Relaxed point defects in GeSr15O16 (R3m)

Each is one defect in a periodic cell, named by the atoms that it adds and removes. Nearby atoms may have rearranged, and its site needn't be the most stable one. Unless it was free, the lattice is the bulk crystal's, which may come from another functional.

One Sr vacancy (Ge2O32Sr29), relaxed in r2SCAN:
63
Lattice="7.2644 -4.1941 5.9985 -7.2644 -4.1941 5.9985 0 -8.3882 -5.9985" pbc="T T T"
Ge -0.281 -8.226 -5.491
O -1.55 -9.207 -4.63
O -0.066 -6.636 -4.63
Sr -1.883 -7.301 -2.867
O 0.04 -8.411 -1.541
Sr -5.375 -9.496 -0.102
Sr -1.728 -3.18 -0.102
Sr 1.832 -9.446 -0.011
Sr -1.708 -9.444 0.085
Sr 0.06 -6.381 0.085
O 0.031 -10.747 1.288
O -2.01 -7.228 1.291
O 2.058 -7.236 1.288
O -5.431 -7.4 1.444
O -3.571 -4.179 1.444
O -3.612 -10.527 1.481
O 3.653 -10.497 1.472
O 0.047 -4.191 1.481
Sr -1.765 -11.656 2.885
Sr 1.736 -11.506 2.899
Sr -7.227 -8.486 2.943
Sr -3.552 -8.365 2.918
Sr 3.568 -8.333 2.899
Sr -1.796 -5.324 2.918
Sr 1.948 -5.226 2.885
Sr -3.529 -2.081 2.943
Sr -5.32 -11.616 3.042
Sr 0.135 -2.167 3.042
Sr -5.47 -5.23 3.094
Ge -0.008 -8.383 3.5
O -7.241 -6.568 4.311
O -5.196 -3.027 4.311
O 3.61 -12.564 4.44
O -5.401 -9.482 4.384
O 5.421 -9.427 4.44
O -1.496 -9.263 4.448
O 0.01 -6.655 4.448
O -1.753 -3.163 4.384
O 0.009 -12.631 4.498
O -3.557 -12.481 4.517
O 1.573 -9.296 4.456
O -3.615 -6.301 4.503
O 3.679 -6.274 4.498
O 1.766 -3.262 4.517
Sr -1.878 -13.616 5.9
Sr -3.544 -10.457 5.908
Sr -5.455 -7.354 5.922
Sr 0.02 -4.285 5.908
Sr -3.623 -4.181 5.922
Sr 3.588 -4.147 5.9
Sr 0.02 -10.528 6.05
Sr 3.58 -10.455 5.958
Sr 1.863 -7.336 6.05
Sr -1.875 -7.306 6.163
O -6.044 -4.899 6.908
O -3.59 -8.532 7.39
O -1.67 -5.207 7.39
O -1.76 -11.621 7.452
O 1.92 -5.247 7.452
O 0.024 -8.402 7.569
Sr -1.743 -9.484 9.026
Sr 0.077 -6.331 9.026
O -1.123 -7.74 11.008
